Relaxed structures from a DFT study of an O vacancy in amorphous In-Ga oxide (In:Ga = 1:5)

They can include metastable forms and reference structures, such as a clean host or a free molecule. Learned potentials proposed many of the starting structures, and made any amorphous part.

A periodic cell (Ga60In12O107, charge +2), relaxed in r2SCAN:
179
Lattice="12.9771 0 0 0 12.9771 0 0 0 12.9771" pbc="T T T"
Ga 2.676 8.09 0.044
O 12.342 9.953 0.014
Ga 11.503 7.083 0.111
Ga 8.221 9.34 0.085
O 12.009 2.253 0.158
O 11.229 5.145 0.159
O 4.888 4.006 0.418
In 10.787 11.262 0.514
Ga 8.124 1.826 0.585
O 1.505 3.255 0.562
O 3.198 6.414 0.739
Ga 4.944 5.815 0.751
O 5.003 12.245 0.769
O 1.494 0.125 0.877
O 8.386 5.575 0.878
O 10.08 7.911 0.915
In 7.271 12.008 1.142
O 3.846 1.512 1.212
O 9.625 2.658 1.247
Ga 9.861 4.491 1.271
Ga 1.973 4.994 1.323
O 7.535 8.095 1.363
O 2.065 9.219 1.441
Ga 2.017 1.823 1.483
O 12.75 7.657 1.465
O 8.893 10.546 1.469
O 4.837 9.446 1.595
Ga 11.175 1.588 1.651
Ga 0.145 9.494 1.654
O 7.086 1.067 1.843
Ga 4.625 3.005 2
O 10.921 12.792 1.996
Ga 9.041 6.934 2.078
O 0.214 4.891 2.17
Ga 6.009 8.232 2.329
O 5.541 6.396 2.388
O 0.349 11.173 2.481
O 3.147 4.001 2.573
Ga 3.36 9.761 2.626
Ga 1.661 12.356 2.569
Ga 4.801 12.619 2.599
O 11.217 10.088 2.801
O 6.135 3.596 2.862
O 9.952 5.344 2.917
Ga 0.188 6.667 2.923
Ga 9.462 9.671 3.047
O 3.269 11.579 3.001
O 6.316 11.563 2.962
O 2.057 6.322 3.244
O 1.673 1.115 3.279
O 11.719 2.251 3.253
Ga 11.725 11.794 3.435
O 9.095 7.951 3.644
O 4.916 1.085 3.733
In 7.082 1.907 3.793
Ga 5.938 5.185 3.774
In 12.503 4.032 3.997
O 0.752 8.534 4.022
O 6.333 8.545 4.096
O 3.633 8.754 4.148
O 8.944 2.701 4.163
Ga 2.742 4.848 4.275
O 12.338 6.086 4.444
O 8.786 10.616 4.478
Ga 2.265 7.618 4.569
Ga 7.14 11.465 4.596
Ga 10.473 1.752 4.652
O 7.45 5.808 4.65
O 10.874 12.909 4.702
O 1.428 3.637 4.817
In 9.287 4.712 4.891
O 4.481 5.107 4.872
Ga 7.73 7.648 4.916
O 7.584 0.233 4.99
Ga 1.583 1.796 5.036
O 12.854 11.445 5.002
Ga 0.034 9.66 5.275
Ga 5.027 9.107 5.425
O 11.074 3.483 5.494
Ga 4.827 1.317 5.581
O 6.083 2.679 5.577
O 5.886 10.739 5.686
O 2.396 6.318 5.856
O 11.494 8.754 5.926
O 0.107 1.268 6.02
Ga 11.786 6.912 5.967
O 3.044 1.552 6.117
O 10.144 6.155 6.296
Ga 11.89 12.499 6.272
In 9.419 10.069 6.426
O 8.162 8.486 6.451
O 10 1.258 6.605
O 5.487 7.697 6.576
O 3.7 9.999 6.56
Ga 8.329 0.445 6.664
In 4.457 5.928 6.841
O 0.904 9.666 6.929
O 4.946 0.122 6.969
O 8.723 3.911 6.953
Ga 10.306 2.988 7.15
Ga 6.977 3.212 7.127
O 11.008 11.061 7.168
O 8.256 11.703 7.231
Ga 4.818 11.303 7.262
O 12.836 6.56 7.425
O 7.275 1.469 7.725
Ga 1.603 6.084 7.726
Ga 2.521 9.316 7.719
O 5.822 4.535 7.759
Ga 0.113 1.604 7.851
Ga 3.326 0.914 7.961
O 3.049 4.84 7.986
Ga 9.792 6.398 8.088
In 12.122 9.532 8.072
O 12.439 12.877 8.082
O 2.654 7.534 8.199
In 6.855 8.353 8.174
O 11.756 2.875 8.307
O 8.068 6.591 8.427
O 5.874 10.373 8.481
O 1.73 1.847 8.647
O 3.271 12.163 8.632
O 10.737 7.964 8.719
O 4.497 2.092 8.818
Ga 7.481 11.171 8.812
O 8.461 9.64 9.051
Ga 3.961 3.817 9.245
O 10.955 5.456 9.319
In 6.823 5.316 9.46
O 5.746 7.213 9.55
O 2.854 9.622 9.52
In 6.344 1.339 9.595
O 7.499 3.128 9.644
Ga 12.203 6.934 9.62
O 0.296 8.588 9.561
O 0.898 6.026 9.691
Ga 11.833 12.366 9.747
Ga 11.601 3.857 9.891
Ga 2.076 7.93 10.028
O 11.665 10.534 10.025
O 7.425 12.507 10.08
Ga 2.852 11.309 10.213
O 10.273 0.225 10.36
O 12.88 0.948 10.531
Ga 1.497 2.199 10.513
O 5.219 4.402 10.527
In 9.864 8.958 10.47
O 2.671 3.656 10.618
O 3.178 6.624 10.898
O 10.354 2.929 10.96
Ga 8.632 3.544 10.999
O 0.08 3.581 10.969
O 8.344 5.346 10.98
Ga 1.858 5.245 11.075
Ga 4.867 7.371 11.093
O 1.146 11.304 11.051
Ga 0.074 9.676 11.249
Ga 8.885 12.303 11.192
O 11.509 7.678 11.325
O 5.348 1.47 11.544
O 2.358 0.876 11.556
Ga 11.333 1.358 11.586
O 4.028 11.629 11.596
O 8.335 8.115 11.677
O 1.407 8.423 11.771
O 9.457 10.628 11.84
Ga 5.635 3.265 11.897
O 4.217 8.8 12.118
Ga 0.804 12.8 12.115
Ga 7.849 6.471 12.333
Ga 4.068 0.407 12.417
O 7.477 3.044 12.388
O 5.955 6.528 12.376
O 11.902 12.666 12.395
O 0.966 5.518 12.658
O 6.791 10.511 12.689
O 8.641 0.181 12.816
Ga 4.952 10.429 12.779
Ga 12.783 4.003 12.903

A periodic cell (Ga60In12O107, charge +2), relaxed in HSE06:
179
Lattice="12.9771 0 0 0 12.9771 0 0 0 12.9771" pbc="T T T"
Ga 2.672 8.102 0.047
O 12.331 9.966 0.009
O 11.978 2.257 0.133
Ga 11.498 7.083 0.136
Ga 8.214 9.34 0.104
O 11.243 5.142 0.186
O 4.914 4.031 0.393
In 10.787 11.28 0.493
Ga 8.132 1.823 0.587
O 1.458 3.244 0.591
Ga 4.925 5.835 0.742
O 3.178 6.42 0.739
O 5.005 12.257 0.791
O 1.506 0.118 0.878
O 8.397 5.585 0.861
O 10.084 7.91 0.942
In 7.284 12.011 1.145
O 3.84 1.551 1.175
O 9.624 2.663 1.244
Ga 9.859 4.494 1.275
Ga 1.948 4.989 1.31
O 7.535 8.107 1.387
Ga 2.017 1.815 1.478
O 12.744 7.668 1.488
O 2.054 9.212 1.454
O 8.909 10.551 1.46
Ga 11.175 1.591 1.638
O 4.826 9.438 1.611
Ga 0.131 9.506 1.644
O 7.119 1.054 1.853
Ga 4.622 3.034 1.954
O 10.937 12.793 1.981
Ga 9.034 6.931 2.083
O 0.236 4.928 2.195
Ga 6.005 8.232 2.341
O 5.542 6.394 2.377
O 3.152 4.024 2.538
O 0.358 11.175 2.485
Ga 3.346 9.738 2.64
Ga 1.675 12.35 2.564
Ga 4.823 12.558 2.63
O 11.225 10.091 2.796
O 6.114 3.577 2.866
O 9.917 5.343 2.919
Ga 0.209 6.692 2.951
Ga 9.476 9.666 3.035
O 6.349 11.529 2.957
O 3.268 11.556 3.003
O 11.712 2.274 3.231
O 1.689 1.107 3.273
O 2.074 6.339 3.276
Ga 11.732 11.792 3.424
O 9.089 7.957 3.643
O 4.935 1.023 3.746
In 7.075 1.892 3.792
Ga 5.944 5.181 3.756
In 12.52 4.034 3.989
O 0.761 8.516 4.076
O 6.321 8.515 4.111
O 8.931 2.696 4.161
Ga 2.753 4.843 4.244
O 3.631 8.758 4.172
O 12.329 6.077 4.443
O 8.797 10.603 4.474
Ga 10.47 1.759 4.628
O 7.452 5.805 4.639
Ga 2.28 7.614 4.606
Ga 7.154 11.451 4.598
O 10.897 12.925 4.682
O 1.446 3.629 4.787
In 9.283 4.705 4.888
O 4.485 5.095 4.852
Ga 7.737 7.643 4.916
O 7.586 0.218 4.99
Ga 1.596 1.791 5.028
O 12.84 11.428 4.999
Ga 0.031 9.654 5.306
Ga 5.029 9.091 5.442
O 11.072 3.48 5.467
Ga 4.829 1.289 5.58
O 6.082 2.648 5.573
O 5.883 10.73 5.671
O 2.429 6.321 5.886
O 0.124 1.27 6.008
Ga 11.793 6.891 5.976
O 11.504 8.732 5.952
O 3.05 1.535 6.112
O 10.15 6.139 6.308
Ga 11.885 12.49 6.257
O 8.161 8.49 6.45
In 9.422 10.064 6.414
O 9.992 1.254 6.58
O 5.477 7.685 6.599
O 3.705 9.995 6.579
Ga 8.329 0.437 6.662
In 4.477 5.896 6.813
O 8.725 3.891 6.932
O 4.941 0.108 6.976
O 0.892 9.698 6.962
Ga 10.308 2.977 7.118
Ga 6.982 3.199 7.11
O 11.012 11.041 7.15
Ga 4.838 11.292 7.25
O 8.27 11.693 7.234
O 12.849 6.538 7.42
O 7.279 1.463 7.724
O 5.849 4.537 7.732
Ga 1.619 6.104 7.73
Ga 2.512 9.345 7.742
Ga 0.11 1.608 7.831
Ga 3.323 0.909 7.96
O 3.074 4.869 8.005
Ga 9.801 6.405 8.095
In 12.112 9.527 8.087
O 12.404 12.896 8.057
O 2.622 7.569 8.223
In 6.864 8.342 8.176
O 11.751 2.88 8.279
O 8.074 6.584 8.427
O 5.892 10.365 8.464
O 1.721 1.846 8.638
O 10.738 7.966 8.743
O 3.262 12.175 8.652
O 4.493 2.092 8.811
Ga 7.491 11.16 8.811
O 8.453 9.627 9.075
Ga 3.949 3.808 9.249
O 10.96 5.462 9.322
In 6.812 5.317 9.442
O 2.837 9.642 9.541
In 6.339 1.336 9.584
O 7.477 3.12 9.648
O 5.775 7.227 9.574
O 0.272 8.597 9.589
O 0.895 6.046 9.707
Ga 12.194 6.939 9.66
Ga 11.821 12.382 9.725
Ga 11.591 3.851 9.863
Ga 2.057 7.946 10.038
O 11.681 10.559 10.018
O 7.428 12.506 10.066
Ga 2.86 11.326 10.231
O 10.268 0.225 10.365
O 12.87 0.939 10.507
Ga 1.487 2.199 10.499
O 5.216 4.399 10.509
In 9.859 8.955 10.487
O 2.652 3.664 10.607
O 10.341 2.929 10.927
O 0.059 3.56 10.948
O 3.178 6.652 10.909
Ga 8.621 3.539 10.985
O 8.306 5.335 10.975
Ga 1.874 5.265 11.067
Ga 4.866 7.398 11.095
O 1.163 11.316 11.075
Ga 8.878 12.306 11.188
O 11.477 7.655 11.345
Ga 0.088 9.713 11.251
O 5.339 1.479 11.527
O 2.341 0.897 11.565
Ga 11.333 1.361 11.563
O 4.027 11.649 11.62
O 8.35 8.117 11.705
O 1.4 8.438 11.782
O 9.458 10.638 11.833
Ga 5.649 3.268 11.877
O 4.214 8.819 12.132
Ga 0.803 12.811 12.118
Ga 7.836 6.47 12.324
Ga 4.068 0.428 12.429
O 7.482 3.026 12.378
O 5.946 6.556 12.383
O 11.907 12.683 12.395
O 0.968 5.492 12.643
O 6.789 10.514 12.715
O 8.63 0.178 12.81
Ga 4.95 10.444 12.8
Ga 12.774 3.989 12.864

A periodic cell (Ga60In12O107), relaxed in r2SCAN:
179
Lattice="12.9771 0 0 0 12.9771 0 0 0 12.9771" pbc="T T T"
Ga 7.915 2.018 0.067
O 6.468 3.236 0.075
Ga 11.452 7.205 0.129
Ga 2.634 8.202 0.074
Ga 8.305 9.333 0.141
O 12.388 10.018 0.115
O 12.001 2.331 0.221
O 4.174 4.351 0.187
O 11.257 5.279 0.151
Ga 12.847 4.04 0.375
In 10.827 11.351 0.44
O 1.572 3.112 0.654
Ga 4.967 5.949 0.669
O 2.179 12.692 0.71
O 8.369 5.662 0.789
O 3.25 6.655 0.85
O 9.462 2.753 0.924
O 10.008 8.038 0.899
O 5.027 12.189 0.91
Ga 2.462 4.855 0.955
Ga 9.816 4.558 1.137
O 4.003 1.659 1.209
In 7.322 12.075 1.193
O 7.488 8.137 1.381
O 1.983 9.329 1.438
Ga 5.562 2.575 1.544
O 12.676 7.666 1.52
O 8.97 10.586 1.527
Ga 10.947 1.701 1.626
O 6.976 1.252 1.745
O 4.775 9.479 1.667
Ga 0.074 9.554 1.856
O 10.83 12.855 1.925
Ga 2.48 2.333 2.015
Ga 8.965 7.007 2.05
O 12.896 4.649 2.187
O 5.574 6.414 2.324
Ga 5.978 8.275 2.357
O 0.331 11.459 2.413
Ga 1.83 12.425 2.477
O 3.055 4.014 2.617
Ga 3.254 9.688 2.698
O 9.865 5.404 2.816
Ga 0.066 6.403 2.757
Ga 4.888 12.316 2.765
O 11.317 10.133 2.868
O 6.127 3.596 2.954
Ga 9.532 9.754 3.131
O 6.542 11.523 3.053
O 1.883 6.303 3.213
O 3.267 11.478 3.203
O 1.792 1.141 3.311
O 11.605 2.208 3.255
Ga 11.73 11.923 3.381
O 9.109 8.018 3.633
Ga 5.857 5.219 3.737
O 4.989 0.834 3.787
O 8.936 2.634 3.832
In 7.05 1.87 3.883
O 0.87 8.851 3.914
In 12.429 3.928 4.118
O 3.636 8.604 4.143
O 6.332 8.603 4.103
Ga 2.651 4.871 4.247
O 12.318 6.037 4.427
O 7.399 5.92 4.539
Ga 2.116 7.614 4.485
O 8.919 10.679 4.622
Ga 10.321 1.792 4.692
In 9.175 4.704 4.71
O 10.829 12.969 4.697
O 4.402 5.208 4.846
Ga 7.25 11.46 4.766
O 1.404 3.577 4.861
Ga 7.753 7.731 4.922
O 12.751 11.445 5.028
Ga 1.578 1.75 5.13
O 7.517 0.275 5.207
Ga 0.022 9.666 5.299
Ga 5.001 9.096 5.412
O 10.904 3.493 5.491
Ga 4.786 1.07 5.589
O 5.842 2.563 5.587
O 5.848 10.745 5.691
O 2.263 6.314 5.792
O 11.558 8.634 5.822
Ga 11.701 6.801 5.989
O 0.114 1.248 6.129
O 3.016 1.281 6.123
Ga 11.974 12.69 6.141
O 8.366 3.713 6.337
O 10.114 5.978 6.43
O 8.164 8.629 6.431
O 9.876 1.377 6.647
O 5.505 7.704 6.564
O 3.652 9.947 6.557
In 9.595 10.153 6.647
In 4.318 6.055 6.811
Ga 8.218 0.601 6.905
Ga 6.75 3.247 7.002
O 0.833 9.726 6.983
O 5.02 0.026 7.066
Ga 10.044 3.155 7.232
Ga 4.773 11.218 7.315
O 12.782 6.46 7.442
O 8.305 11.834 7.413
Ga 1.548 6.047 7.679
Ga 2.449 9.292 7.737
O 5.687 4.585 7.766
O 2.987 4.79 7.91
Ga 3.322 0.777 7.991
In 11.95 9.581 8.046
O 12.125 12.703 7.985
Ga 12.939 1.477 8.094
O 7.3 1.768 8.052
O 2.666 7.478 8.099
In 6.906 8.377 8.13
O 11.807 2.954 8.157
Ga 9.803 6.066 8.288
O 8.104 6.65 8.49
O 5.861 10.314 8.501
O 1.743 1.719 8.589
O 4.499 1.99 8.75
O 9.254 4.042 8.692
O 3.261 12.017 8.652
O 10.699 7.89 8.783
Ga 7.415 11.184 8.89
Ga 4.093 3.765 9.01
O 8.42 9.672 9.099
In 6.777 5.439 9.438
O 5.701 7.266 9.506
O 0.311 8.631 9.483
O 2.929 9.489 9.534
O 11.155 5.529 9.583
Ga 12.244 7.025 9.601
O 0.984 6.108 9.701
Ga 11.866 3.867 9.764
Ga 11.75 12.353 9.821
In 6.283 1.404 9.893
Ga 2.067 7.816 10.017
O 12.722 1.027 10.143
O 11.614 10.529 10.077
O 7.296 12.469 10.18
O 5.569 3.925 10.251
Ga 2.891 11.172 10.27
Ga 1.654 2.161 10.423
O 10.25 0.233 10.521
Ga 9.002 3.511 10.452
In 9.85 8.989 10.454
O 3.002 3.585 10.63
O 0.453 3.595 10.705
O 3.23 6.53 10.865
O 10.696 3.036 10.95
Ga 1.843 5.066 10.987
O 8.212 5.113 10.964
O 1.16 11.179 11.044
O 7.95 2.151 11.081
Ga 4.816 7.461 11.054
Ga 0.013 9.573 11.29
Ga 8.788 12.382 11.257
O 11.61 7.907 11.387
O 2.231 0.795 11.47
O 4.99 1.427 11.606
Ga 11.489 1.448 11.56
O 8.36 8.095 11.67
O 4.015 11.584 11.676
O 1.398 8.351 11.75
Ga 4.934 3.281 11.856
O 9.444 10.675 11.872
O 4.221 8.834 12.149
Ga 7.85 6.417 12.201
O 5.962 6.508 12.226
Ga 0.989 12.589 12.251
O 12.126 12.755 12.346
Ga 3.831 0.307 12.654
O 1.112 5.379 12.68
O 6.829 10.499 12.787
O 8.56 0.209 12.893
Ga 4.988 10.444 12.863

A periodic cell (Ga60In12O107), relaxed in HSE06:
179
Lattice="12.9771 0 0 0 12.9771 0 0 0 12.9771" pbc="T T T"
Ga 7.922 2.014 0.066
O 6.471 3.216 0.089
Ga 2.628 8.202 0.073
O 12.379 10.03 0.107
O 11.987 2.351 0.208
O 4.18 4.355 0.166
O 11.252 5.283 0.182
Ga 11.44 7.204 0.154
Ga 8.301 9.33 0.16
Ga 12.843 4.043 0.391
In 10.83 11.363 0.428
O 1.564 3.102 0.662
Ga 4.952 5.955 0.667
O 2.173 12.712 0.703
O 8.374 5.671 0.777
O 3.232 6.644 0.838
O 9.46 2.752 0.926
Ga 2.466 4.832 0.925
O 10.005 8.038 0.924
O 5.03 12.191 0.909
Ga 9.803 4.558 1.146
O 4.009 1.662 1.203
In 7.32 12.068 1.194
O 7.486 8.14 1.402
O 12.672 7.674 1.532
O 1.978 9.316 1.45
O 8.971 10.59 1.525
Ga 10.955 1.7 1.612
Ga 5.574 2.549 1.556
O 4.77 9.472 1.671
O 6.983 1.239 1.76
Ga 0.068 9.563 1.839
O 10.839 12.856 1.913
Ga 2.487 2.329 2.01
Ga 8.957 7.005 2.057
O 12.914 4.662 2.19
O 5.565 6.412 2.319
Ga 5.971 8.272 2.366
O 0.338 11.455 2.42
Ga 1.831 12.428 2.463
O 3.054 4.015 2.597
Ga 3.251 9.689 2.701
O 9.827 5.398 2.823
Ga 0.085 6.413 2.763
Ga 4.891 12.314 2.761
O 11.315 10.137 2.855
O 6.125 3.58 2.959
O 6.541 11.522 3.048
Ga 9.534 9.754 3.125
O 11.589 2.235 3.236
O 1.892 6.309 3.232
O 3.267 11.481 3.181
O 1.802 1.141 3.306
Ga 11.73 11.916 3.373
O 9.101 8.025 3.634
Ga 5.867 5.212 3.722
O 4.995 0.825 3.788
O 8.924 2.638 3.85
In 7.056 1.859 3.887
O 0.886 8.839 3.956
In 12.431 3.933 4.108
O 3.641 8.619 4.149
O 6.32 8.583 4.114
Ga 2.658 4.866 4.225
O 12.307 6.028 4.409
O 7.398 5.92 4.537
Ga 2.139 7.613 4.501
O 8.915 10.673 4.62
O 10.858 0.014 4.681
Ga 10.321 1.802 4.683
In 9.17 4.702 4.718
O 1.405 3.577 4.833
O 4.41 5.181 4.828
Ga 7.244 11.451 4.76
Ga 7.755 7.731 4.921
O 12.728 11.423 5.025
Ga 1.593 1.758 5.123
O 7.513 0.261 5.207
Ga 0.032 9.657 5.326
Ga 4.998 9.087 5.428
O 10.909 3.494 5.479
Ga 4.789 1.075 5.583
O 5.865 2.548 5.588
O 5.842 10.737 5.685
O 2.307 6.32 5.803
O 11.591 8.605 5.851
Ga 11.718 6.774 5.988
O 0.146 1.235 6.127
O 3.029 1.311 6.121
Ga 11.996 12.695 6.12
O 8.373 3.723 6.345
O 10.121 5.975 6.432
O 8.148 8.634 6.432
O 9.861 1.384 6.626
O 5.483 7.695 6.585
O 3.648 9.946 6.569
In 9.585 10.15 6.645
In 4.338 6.019 6.778
Ga 8.22 0.591 6.899
Ga 6.764 3.238 7.003
O 0.818 9.763 7.017
O 5.001 0.02 7.051
Ga 10.049 3.152 7.222
Ga 4.774 11.214 7.31
O 12.797 6.394 7.414
O 8.316 11.831 7.422
Ga 1.561 6.06 7.678
O 5.704 4.575 7.763
Ga 2.436 9.314 7.75
O 3.014 4.818 7.924
Ga 3.334 0.78 7.987
O 7.298 1.754 8.047
In 11.93 9.549 8.048
O 12.098 12.715 7.96
Ga 12.943 1.468 8.089
O 11.807 2.937 8.143
O 2.625 7.507 8.12
In 6.908 8.369 8.133
Ga 9.809 6.066 8.286
O 8.103 6.639 8.474
O 5.871 10.313 8.484
O 1.746 1.702 8.585
O 9.272 4.034 8.689
O 3.272 12.027 8.661
O 4.509 1.991 8.756
O 10.697 7.881 8.819
Ga 7.418 11.177 8.888
Ga 4.102 3.767 9.015
O 8.402 9.661 9.125
In 6.774 5.448 9.429
O 5.73 7.277 9.534
O 0.283 8.634 9.505
O 2.906 9.507 9.544
O 11.157 5.524 9.578
Ga 11.862 3.86 9.74
O 0.965 6.126 9.716
Ga 12.223 7.029 9.683
Ga 11.72 12.356 9.783
In 6.292 1.397 9.892
Ga 2.049 7.827 10.018
O 12.712 0.999 10.127
O 11.611 10.539 10.071
O 7.302 12.468 10.172
O 5.563 3.95 10.254
Ga 2.891 11.186 10.274
Ga 1.672 2.172 10.406
Ga 9.005 3.518 10.446
O 10.247 0.226 10.534
In 9.843 8.998 10.465
O 2.994 3.598 10.606
O 0.455 3.584 10.661
O 10.698 3.027 10.93
O 3.218 6.55 10.864
Ga 1.833 5.066 10.967
O 8.201 5.119 10.952
O 7.941 2.168 11.078
Ga 4.807 7.463 11.059
O 1.166 11.194 11.055
Ga 0.021 9.6 11.286
Ga 8.782 12.379 11.259
O 11.591 7.897 11.411
O 2.23 0.812 11.466
Ga 11.5 1.449 11.544
O 4.993 1.434 11.594
O 8.379 8.097 11.695
O 4.015 11.589 11.682
O 1.391 8.367 11.755
Ga 4.967 3.282 11.859
O 9.447 10.685 11.877
Ga 7.843 6.419 12.195
O 5.957 6.524 12.239
O 4.216 8.836 12.157
Ga 0.987 12.614 12.241
O 12.132 12.784 12.371
Ga 3.833 0.312 12.648
O 1.111 5.35 12.665
O 6.827 10.495 12.802
O 8.529 0.207 12.887
Ga 4.987 10.445 12.867

A periodic cell (Ga60In12O107), relaxed in r2SCAN:
179
Lattice="12.9771 0 0 0 12.9771 0 0 0 12.9771" pbc="T T T"
O 4.146 4.408 0.048
Ga 7.924 1.987 0.098
Ga 2.656 8.191 0.111
Ga 8.31 9.322 0.137
O 12.349 9.968 0.124
O 11.962 2.386 0.244
O 6.44 3.116 0.248
O 11.242 5.287 0.193
Ga 11.433 7.216 0.16
Ga 12.84 4.069 0.425
In 10.84 11.36 0.462
O 2.166 12.732 0.646
O 1.558 3.134 0.654
Ga 5 5.904 0.665
O 8.385 5.661 0.759
Ga 2.493 4.855 0.907
O 3.29 6.656 0.897
O 9.978 8.043 0.923
O 5.037 12.198 0.868
O 9.428 2.74 1.02
O 4.04 1.708 1.095
Ga 9.81 4.546 1.161
In 7.341 12.052 1.203
O 7.464 8.133 1.374
O 1.951 9.285 1.485
O 8.975 10.573 1.518
Ga 10.949 1.648 1.607
O 12.633 7.644 1.567
O 4.738 9.449 1.641
Ga 5.632 2.33 1.803
O 7.131 1.158 1.858
Ga 0.047 9.528 1.877
Ga 2.526 2.322 1.952
Ga 8.915 6.996 2.045
O 10.79 12.828 1.988
O 12.835 4.635 2.247
O 5.628 6.34 2.322
Ga 5.929 8.231 2.317
O 0.307 11.429 2.391
Ga 1.797 12.416 2.392
O 3.131 4.008 2.562
Ga 3.246 9.695 2.699
Ga 4.846 12.344 2.714
Ga 0.022 6.388 2.82
O 9.757 5.372 2.86
O 11.309 10.11 2.95
O 6.371 3.539 2.994
O 6.448 11.469 3.026
Ga 9.519 9.738 3.119
O 1.765 1.143 3.207
O 1.844 6.284 3.249
O 3.235 11.488 3.154
O 11.439 2.246 3.25
Ga 11.751 11.919 3.435
O 4.861 0.953 3.585
O 9.062 8.004 3.641
Ga 5.899 5.128 3.743
In 7.649 2.046 3.943
O 0.736 8.743 3.978
O 6.238 8.593 4.066
In 12.414 3.86 4.167
Ga 2.671 4.846 4.189
O 3.563 8.628 4.165
O 12.206 6.018 4.471
Ga 2.075 7.601 4.524
Ga 10.178 1.708 4.63
O 7.37 5.924 4.603
O 8.814 10.657 4.578
Ga 7.153 11.473 4.72
O 10.819 12.92 4.744
O 1.425 3.573 4.798
O 4.412 5.166 4.814
In 9.279 4.994 4.883
Ga 7.642 7.744 4.872
Ga 1.639 1.721 5.021
O 12.838 11.489 5.03
O 7.289 0.279 5.21
Ga 12.948 9.707 5.315
Ga 4.928 1.099 5.422
O 10.785 3.47 5.435
Ga 4.943 9.084 5.422
O 5.96 2.598 5.484
O 5.873 10.672 5.734
O 2.295 6.32 5.829
O 0.096 1.31 5.92
O 3.11 1.348 6.005
Ga 11.745 6.874 6.042
O 11.488 8.713 5.975
O 8.371 3.692 6.23
Ga 11.835 12.504 6.27
O 8.115 8.502 6.431
O 10.154 6.051 6.511
O 5.474 7.689 6.562
O 3.656 9.968 6.57
In 9.332 10.109 6.583
O 9.812 1.319 6.671
In 4.332 6 6.783
O 5.024 0.039 6.942
Ga 8.125 0.575 6.87
Ga 6.745 3.263 6.965
O 0.875 9.666 6.964
Ga 10.013 3.094 7.208
O 10.989 11.047 7.197
Ga 4.788 11.242 7.316
O 8.162 11.799 7.334
O 12.826 6.509 7.459
Ga 1.582 6.064 7.72
Ga 2.486 9.28 7.75
Ga 0.1 1.665 7.753
O 5.728 4.596 7.766
Ga 3.383 0.821 7.865
O 3.011 4.793 7.935
O 7.304 1.794 8.03
O 12.377 12.946 8.013
O 11.827 2.996 8.092
In 6.855 8.35 8.146
In 12.093 9.509 8.105
O 2.692 7.485 8.162
Ga 9.798 6.067 8.356
O 1.781 1.781 8.498
O 5.852 10.301 8.533
O 8.107 6.659 8.556
O 3.323 12.072 8.616
O 4.536 2.004 8.698
O 9.251 4.026 8.659
O 10.746 7.945 8.803
Ga 7.412 11.172 8.893
O 8.496 9.686 8.966
Ga 4.067 3.74 9.071
In 6.758 5.412 9.465
O 5.689 7.244 9.523
O 2.915 9.534 9.543
O 11.151 5.534 9.593
O 0.347 8.621 9.571
Ga 11.867 3.855 9.736
O 0.978 6.115 9.729
Ga 12.246 7.027 9.718
Ga 11.858 12.425 9.715
In 6.299 1.422 9.867
O 11.68 10.584 10.033
Ga 2.096 7.832 10.062
O 7.374 12.489 10.142
Ga 2.902 11.235 10.236
O 5.571 3.886 10.3
O 12.876 0.97 10.391
Ga 1.61 2.126 10.36
Ga 9.014 3.493 10.438
In 9.878 9.051 10.442
O 10.346 0.236 10.502
O 2.946 3.56 10.595
O 0.435 3.6 10.679
O 10.706 3.003 10.91
O 3.223 6.527 10.901
Ga 1.826 5.034 10.989
O 8.234 5.1 10.954
O 1.171 11.226 11.038
O 7.948 2.168 11.108
Ga 4.817 7.434 11.081
Ga 8.863 12.41 11.226
Ga 0.063 9.635 11.32
O 2.333 0.795 11.395
O 11.587 7.882 11.409
O 5.063 1.382 11.572
Ga 11.519 1.44 11.605
O 8.382 8.114 11.641
O 4.051 11.575 11.636
O 1.419 8.381 11.795
O 9.468 10.685 11.851
Ga 5.033 3.201 11.964
O 4.23 8.824 12.149
Ga 7.884 6.428 12.17
O 5.999 6.509 12.233
Ga 0.968 12.709 12.16
O 12.124 12.803 12.538
Ga 3.851 0.299 12.594
O 1.1 5.394 12.689
Ga 4.996 10.442 12.836
O 6.84 10.487 12.786
O 8.593 0.196 12.876
